Relaxed structures: Fm-3m Pt(111) on Fm-3m VH2(111)

13 cells of Pt(111) on 12 of VH2(111), with [3-41] along [1-21]; the film is strained by +2.1% and +2.1% in the plane and −2.5% along its normal. The learned potential PET-MAD placed the film on the substrate, for up to three pairs of terminations. DFT then relaxed up to 6 Å on each side of the interface, with the rest of the substrate held and the rest of the film rigid, and the same atoms of each slab alone.

The interface (H96Pt78V48), relaxed in r2SCAN+rVV10:
222
Lattice="0 10.2432 0 -8.8708 -5.1216 0 0 0 34.56" pbc="T T F"
H -7.392 -0.864 6.632
H -4.435 -0.864 6.632
H -5.914 1.697 6.632
H -2.957 1.697 6.632
H 0 1.697 6.632
H -7.392 4.258 6.632
H -4.435 4.258 6.632
H -1.478 4.258 6.632
H -5.914 6.819 6.632
H -2.957 6.819 6.632
H 0 6.819 6.632
H -1.478 9.379 6.632
V -7.391 -2.569 7.4
V -8.87 -0.008 7.4
V -5.913 -0.008 7.4
V -2.956 -0.009 7.4
V -7.391 2.552 7.4
V -4.434 2.552 7.4
V -1.477 2.552 7.4
V -8.87 5.113 7.4
V -5.913 5.113 7.4
V -2.956 5.113 7.4
V -4.434 7.674 7.4
V -1.477 7.674 7.4
H -5.915 -1.716 7.926
H -7.394 0.845 7.926
H -4.437 0.845 7.926
H -1.48 0.845 7.926
H -5.915 3.406 7.926
H -2.958 3.406 7.926
H -0.001 3.406 7.926
H -7.394 5.967 7.926
H -4.437 5.967 7.926
H -1.48 5.967 7.926
H -2.958 8.527 7.926
H -0.001 8.527 7.926
H -7.394 -2.563 9.14
H -5.916 -0.002 9.14
H -2.959 -0.002 9.14
H -7.394 2.558 9.14
H -4.437 2.558 9.14
H -1.48 2.558 9.14
H -5.916 5.119 9.14
H -2.959 5.119 9.14
H -0.002 5.119 9.14
H -4.437 7.68 9.14
H -1.48 7.68 9.14
H -0.002 10.241 9.14
V -7.395 -4.269 9.748
V -5.916 -1.708 9.748
V -2.959 -1.708 9.748
V -7.395 0.852 9.748
V -4.438 0.853 9.748
V -1.481 0.852 9.748
V -5.916 3.413 9.748
V -2.959 3.413 9.748
V -0.003 3.413 9.748
V -4.438 5.974 9.748
V -1.481 5.974 9.748
V -0.003 8.535 9.748
H -7.395 -0.856 10.34
H -4.438 -0.856 10.34
H -5.916 1.705 10.34
H -2.96 1.705 10.34
H -0.003 1.705 10.34
H -7.395 4.265 10.34
H -4.438 4.265 10.34
H -1.481 4.265 10.34
H -5.916 6.826 10.34
H -2.96 6.826 10.34
H -0.003 6.826 10.34
H -1.481 9.387 10.34
H -2.949 -1.695 11.55
H -5.911 3.397 11.549
H -0.02 3.415 11.548
H -5.922 -1.709 11.555
H -7.401 0.839 11.554
H -4.433 0.847 11.552
H -1.48 0.861 11.551
H -8.862 3.415 11.555
H -2.966 3.412 11.551
H -7.394 5.968 11.555
H -4.432 5.977 11.555
H -1.488 5.983 11.553
V -4.442 -0.851 12.141
V -1.456 -0.835 12.142
V -5.916 1.673 12.14
V -2.96 1.708 12.142
V -0.006 1.701 12.141
V -4.431 4.266 12.14
V -1.509 4.28 12.14
V -5.915 6.826 12.146
V -0.004 6.826 12.143
V -7.406 -0.865 12.152
V -7.384 4.261 12.155
V -2.957 6.839 12.153
H -7.396 -2.568 12.741
H -4.44 -2.56 12.738
H -2.95 0.002 12.748
H -7.39 2.547 12.734
H -4.444 2.55 12.748
H -5.911 5.12 12.74
H -0.015 5.121 12.733
H -1.474 7.694 12.735
H -5.928 -0.028 12.8
H -1.488 2.569 12.75
H -8.846 5.126 12.805
H -2.978 5.142 12.802
H -4.455 -0.815 13.931
H -1.403 -0.791 13.929
H -5.904 1.608 13.927
H -2.964 1.71 13.926
H -0.033 1.675 13.934
H -4.399 4.261 13.931
H -1.581 4.305 13.929
H -5.918 -3.415 13.966
H -7.454 -0.867 13.979
H -7.36 4.226 13.981
H -0.006 6.828 13.964
H -2.945 6.882 13.979
V -7.448 -2.606 14.549
V -4.451 -2.494 14.545
V -7.34 2.463 14.545
V -5.853 5.098 14.545
V -0.118 5.119 14.546
V -1.428 7.779 14.55
V -2.91 0.016 14.588
V -4.455 2.509 14.59
V -1.523 2.602 14.592
V -5.948 -0.066 14.67
V -8.803 5.131 14.68
V -3.009 5.181 14.676
H -4.434 0.808 15.013
H -1.447 0.883 15.007
H -3.005 3.433 15.021
H -2.953 -1.697 15.119
H -5.917 3.402 15.118
H -0.017 3.416 15.122
H -6 -1.796 15.189
H -7.508 0.762 15.226
H -8.741 3.359 15.227
H -7.278 5.946 15.192
H -4.476 6.092 15.195
H -1.504 6.115 15.227
Pt -4.207 -0.8 16.743
Pt -1.428 -0.62 16.768
Pt -5.785 1.551 16.763
Pt -2.971 1.712 16.759
Pt -0.179 1.911 16.755
Pt -4.541 4.022 16.754
Pt -1.714 4.231 16.771
Pt -6.626 -1.908 16.926
Pt -6.874 5.493 16.928
Pt -4.291 6.68 16.929
Pt -8.169 0.247 16.958
Pt -7.978 3.085 16.956
Pt -1.657 6.953 16.961
Pt -8.679 -4.304 19.14
Pt -5.335 -0.587 19.138
Pt -2.601 0.13 19.095
Pt -4.535 2.182 19.087
Pt -1.794 2.828 19.09
Pt -3.788 4.904 19.144
Pt -5.935 -3.409 19.161
Pt -8.004 -1.508 19.159
Pt -7.266 1.421 19.185
Pt -6.547 4.093 19.16
Pt -1.088 5.578 19.192
Pt -3.259 7.681 19.161
Pt -0.578 8.388 19.188
Pt -4.143 0.54 21.338
Pt -1.41 1.278 21.341
Pt -3.413 3.281 21.34
Pt -7.547 -3.063 21.359
Pt -4.839 -2.216 21.36
Pt -6.878 -0.257 21.357
Pt -6.129 2.515 21.365
Pt -0.713 4.023 21.368
Pt -8.217 4.434 21.358
Pt -5.457 5.26 21.359
Pt -2.738 6.056 21.359
Pt -0.024 6.826 21.375
Pt -2.118 8.81 21.366
Pt -6.411 -1.853 23.546
Pt -3.682 -1.065 23.546
Pt -0.952 -0.277 23.546
Pt -8.458 0.117 23.546
Pt -5.729 0.905 23.546
Pt -2.999 1.693 23.546
Pt -0.27 2.481 23.546
Pt -7.776 2.875 23.546
Pt -5.046 3.663 23.546
Pt -2.317 4.451 23.546
Pt -7.093 5.633 23.546
Pt -4.364 6.42 23.546
Pt -1.634 7.208 23.546
Pt -8.689 -4.218 25.735
Pt -5.96 -3.43 25.735
Pt -8.007 -1.46 25.735
Pt -5.277 -0.672 25.735
Pt -2.548 0.116 25.735
Pt -7.324 1.298 25.735
Pt -4.595 2.086 25.735
Pt -1.865 2.874 25.735
Pt -6.642 4.056 25.735
Pt -3.912 4.844 25.735
Pt -1.183 5.632 25.735
Pt -3.23 7.601 25.735
Pt -0.5 8.389 25.735
Pt -7.557 -3.037 27.964
Pt -4.828 -2.249 27.964
Pt -6.875 -0.279 27.964
Pt -4.145 0.509 27.964
Pt -1.416 1.297 27.964
Pt -6.192 2.479 27.964
Pt -3.463 3.267 27.964
Pt -0.733 4.055 27.964
Pt -8.239 4.449 27.964
Pt -5.51 5.237 27.964
Pt -2.78 6.024 27.964
Pt -0.051 6.812 27.964
Pt -2.098 8.782 27.964

The strained slab of Fm-3m Pt(111) alone (Pt78), relaxed in r2SCAN+rVV10:
78
Lattice="0 10.2432 0 -8.8708 -5.1216 0 0 0 25.6" pbc="T T F"
Pt -6.434 -1.836 7.311
Pt -3.705 -1.048 7.311
Pt -0.975 -0.26 7.311
Pt -8.481 0.134 7.311
Pt -5.752 0.922 7.311
Pt -3.022 1.71 7.311
Pt -0.293 2.498 7.311
Pt -7.799 2.892 7.311
Pt -5.069 3.679 7.311
Pt -2.34 4.467 7.311
Pt -7.117 5.649 7.311
Pt -4.387 6.437 7.311
Pt -1.657 7.225 7.311
Pt -8.703 -4.191 9.541
Pt -5.974 -3.404 9.541
Pt -8.021 -1.434 9.541
Pt -5.291 -0.646 9.541
Pt -2.562 0.142 9.541
Pt -7.338 1.324 9.541
Pt -4.609 2.112 9.541
Pt -1.879 2.9 9.541
Pt -6.656 4.082 9.541
Pt -3.927 4.87 9.541
Pt -1.197 5.658 9.541
Pt -3.244 7.628 9.541
Pt -0.515 8.415 9.541
Pt -7.555 -3.008 11.719
Pt -4.825 -2.22 11.719
Pt -6.872 -0.25 11.719
Pt -4.143 0.538 11.719
Pt -1.413 1.326 11.719
Pt -6.19 2.508 11.719
Pt -3.46 3.296 11.719
Pt -0.731 4.084 11.719
Pt -8.237 4.478 11.719
Pt -5.508 5.266 11.719
Pt -2.778 6.053 11.719
Pt -0.049 6.841 11.719
Pt -2.096 8.811 11.719
Pt -6.412 -1.825 13.896
Pt -3.683 -1.038 13.896
Pt -0.953 -0.249 13.896
Pt -8.459 0.144 13.896
Pt -5.73 0.932 13.896
Pt -3 1.72 13.896
Pt -0.271 2.508 13.896
Pt -7.777 2.902 13.896
Pt -5.047 3.69 13.896
Pt -2.318 4.478 13.896
Pt -7.095 5.66 13.896
Pt -4.365 6.448 13.896
Pt -1.635 7.236 13.896
Pt -8.69 -4.19 16.085
Pt -5.961 -3.402 16.085
Pt -8.008 -1.432 16.085
Pt -5.278 -0.645 16.085
Pt -2.549 0.143 16.085
Pt -7.325 1.325 16.085
Pt -4.596 2.113 16.085
Pt -1.867 2.901 16.085
Pt -6.643 4.083 16.085
Pt -3.914 4.871 16.085
Pt -1.184 5.659 16.085
Pt -3.231 7.629 16.085
Pt -0.502 8.417 16.085
Pt -7.558 -3.009 18.313
Pt -4.829 -2.221 18.313
Pt -6.876 -0.252 18.313
Pt -4.146 0.536 18.313
Pt -1.417 1.324 18.313
Pt -6.194 2.506 18.313
Pt -3.464 3.294 18.313
Pt -0.735 4.082 18.313
Pt -8.241 4.476 18.313
Pt -5.511 5.264 18.313
Pt -2.782 6.052 18.313
Pt -0.052 6.84 18.313
Pt -2.099 8.81 18.313
